Relaxed structures: R-3m Bi3Se4(0001) on Pmmn Ag3Sn(001)

7 cells of Bi3Se4(0001) on 4 of Ag3Sn(001), with [10-10] along [110]; the film is strained by +2.7% and −1.6% in the plane and −0.7% along its normal. The learned potential PET-MAD placed the film on the substrate, for up to three pairs of terminations. DFT then relaxed up to 6 Å on each side of the interface, with the rest of the substrate held and the rest of the film rigid, and the same atoms of each slab alone.

The interface (72 Ag, 21 Bi, 28 Se and 24 Sn atoms), relaxed in r2SCAN+rVV10:
145
Lattice="4.7635 6.0215 0 -9.527 12.0431 0 0 0 40.32" pbc="T T F"
Sn -2.381 6.023 7.037
Sn 2.383 6.023 7.037
Sn -7.144 12.044 7.037
Sn -2.381 12.044 7.037
Ag -2.38 3.011 7.27
Ag -7.143 9.032 7.27
Ag -2.38 9.032 7.27
Ag -7.143 15.054 7.27
Ag 0.004 1.472 7.912
Ag 0.002 4.548 7.916
Ag -4.76 7.494 7.912
Ag 0.004 7.494 7.912
Ag -4.762 10.569 7.916
Ag 0.002 10.57 7.916
Ag -4.76 13.515 7.912
Ag -4.762 16.591 7.916
Ag -2.381 4.544 9.667
Ag 2.382 4.544 9.667
Ag -2.381 7.495 9.665
Ag 2.383 7.495 9.665
Ag -7.145 10.565 9.667
Ag -2.381 10.565 9.667
Ag -7.144 13.517 9.665
Ag -2.381 13.517 9.665
Sn 0 3.009 10.523
Ag -0.002 6.021 10.467
Ag 4.762 6.021 10.467
Sn -4.764 9.031 10.523
Sn 0 9.031 10.523
Ag -4.765 12.042 10.467
Ag -0.002 12.042 10.467
Sn -4.764 15.052 10.523
Sn -2.382 6.021 12.247
Sn 2.382 6.022 12.247
Sn -7.145 12.043 12.247
Sn -2.382 12.043 12.247
Ag -2.382 3.011 12.273
Ag 2.382 3.011 12.273
Ag -7.145 9.032 12.273
Ag -2.382 9.032 12.273
Ag 0 1.505 13.119
Ag 0 4.517 13.119
Ag -4.763 7.526 13.119
Ag 0 7.526 13.119
Ag -4.763 10.538 13.119
Ag 0 10.538 13.119
Ag -4.763 13.548 13.119
Ag -4.763 16.56 13.119
Ag -2.382 4.516 14.803
Ag 2.382 4.516 14.803
Ag -2.382 7.527 14.803
Ag 2.382 7.528 14.803
Ag -7.145 10.537 14.803
Ag -2.382 10.537 14.803
Ag -7.145 13.549 14.803
Ag -2.382 13.549 14.803
Ag 0 0 15.65
Ag -4.763 6.022 15.65
Ag 0 6.021 15.65
Ag -4.763 12.043 15.65
Sn 0 3.011 15.675
Sn -4.763 9.032 15.675
Sn 0 9.032 15.675
Sn -4.763 15.054 15.675
Ag 2.398 3.038 17.444
Ag -7.137 9.044 17.425
Ag -2.393 9.023 17.415
Sn -2.382 6.009 17.491
Sn 2.394 6.037 17.468
Ag 2.386 9.024 17.467
Sn -2.382 12.048 17.496
Sn -7.137 12.062 17.474
Ag -4.769 7.523 18.248
Ag 0.014 1.54 18.275
Ag 0.019 4.522 18.28
Ag -0.014 7.514 18.252
Ag -4.76 10.547 18.256
Ag -0.012 10.508 18.287
Ag -4.747 13.572 18.299
Ag -4.73 16.578 18.298
Ag -2.403 4.476 20.009
Ag 2.411 4.56 20.011
Ag 2.379 7.526 20.042
Ag -2.399 7.566 20.012
Ag -7.098 10.516 20.023
Ag -2.378 10.475 19.997
Ag -7.104 13.625 20.005
Ag -2.374 13.619 20.023
Ag 0.051 0.066 20.748
Ag -4.72 12.028 20.746
Ag -0.017 12.059 20.735
Sn 0.022 3.058 20.807
Ag -0.039 6.018 20.764
Sn -4.751 9.014 20.815
Sn 0.017 9.006 20.801
Sn -4.76 15.119 20.822
Se -7.878 11.71 23.182
Se -1.193 6.22 23.334
Se -0.433 10.603 23.327
Se -3.856 12.646 23.328
Se 1.894 3.673 23.357
Se 2.869 7.914 23.369
Se -4.716 8.784 23.587
Bi -4.761 15.375 23.766
Bi -2.768 4.218 24.759
Bi 1.262 5.957 24.843
Bi -2.078 8.528 24.759
Bi 0.557 1.664 24.853
Bi -5.603 11.155 24.918
Bi -1.488 12.76 24.953
Se -3.657 6.635 26.68
Se 0.346 8.361 26.693
Se -3.052 10.849 26.737
Se -6.466 13.47 26.744
Se -0.32 4.031 26.757
Se 3.746 5.74 26.752
Se -7.158 9.146 26.756
Bi 2.181 3.772 28.335
Bi -1.221 6.353 28.335
Bi 2.862 8.073 28.335
Bi -4.623 8.934 28.335
Bi -0.54 10.654 28.335
Bi -8.026 11.514 28.335
Bi -3.943 13.235 28.335
Se 0.599 1.808 29.955
Se -2.803 4.389 29.955
Se 1.279 6.109 29.955
Se -2.123 8.69 29.955
Se -5.526 11.271 29.955
Se -1.442 12.991 29.955
Se -4.845 15.572 29.955
Bi -0.291 4.162 31.922
Bi 3.791 5.883 31.922
Bi -3.694 6.743 31.922
Bi 0.389 8.463 31.922
Bi -7.097 9.323 31.922
Bi -3.014 11.044 31.922
Bi -6.416 13.624 31.922
Se 2.2 3.892 33.299
Se -1.203 6.473 33.299
Se 2.881 8.193 33.299
Se -4.605 9.054 33.299
Se -0.522 10.774 33.299
Se -8.008 11.634 33.299
Se -3.925 13.355 33.299

The strained slab of R-3m Bi3Se4(0001) alone (21 Bi and 28 Se atoms), relaxed in r2SCAN+rVV10:
49
Lattice="4.7635 6.0215 0 -9.527 12.0431 0 0 0 23.04" pbc="T T F"
Se 2.162 3.656 6.61
Se -1.24 6.236 6.609
Se 2.843 7.957 6.609
Se -4.643 8.817 6.61
Se -0.56 10.537 6.609
Se -8.045 11.397 6.61
Se -3.962 13.117 6.61
Bi 0.577 1.674 7.959
Bi -2.825 4.255 7.96
Bi 1.258 5.976 7.96
Bi -2.145 8.556 7.96
Bi -5.548 11.136 7.96
Bi -1.464 12.857 7.96
Bi -4.867 15.437 7.96
Se -0.312 4.029 9.927
Se 3.771 5.748 9.926
Se -3.714 6.609 9.927
Se 0.369 8.329 9.926
Se -7.117 9.189 9.926
Se -3.033 10.91 9.927
Se -6.436 13.491 9.927
Bi 2.192 3.783 11.518
Bi -1.21 6.364 11.518
Bi 2.873 8.084 11.518
Bi -4.613 8.944 11.518
Bi -0.53 10.665 11.518
Bi -8.015 11.525 11.518
Bi -3.932 13.246 11.518
Se 0.61 1.819 13.138
Se -2.793 4.4 13.138
Se 1.29 6.12 13.138
Se -2.112 8.701 13.138
Se -5.515 11.281 13.138
Se -1.432 13.002 13.138
Se -4.834 15.582 13.138
Bi -0.281 4.173 15.105
Bi 3.802 5.893 15.105
Bi -3.683 6.754 15.105
Bi 0.4 8.474 15.105
Bi -7.086 9.334 15.105
Bi -3.003 11.055 15.105
Bi -6.405 13.635 15.105
Se 2.211 3.903 16.483
Se -1.192 6.484 16.483
Se 2.891 8.204 16.483
Se -4.594 9.065 16.483
Se -0.511 10.785 16.483
Se -7.997 11.645 16.483
Se -3.914 13.366 16.483
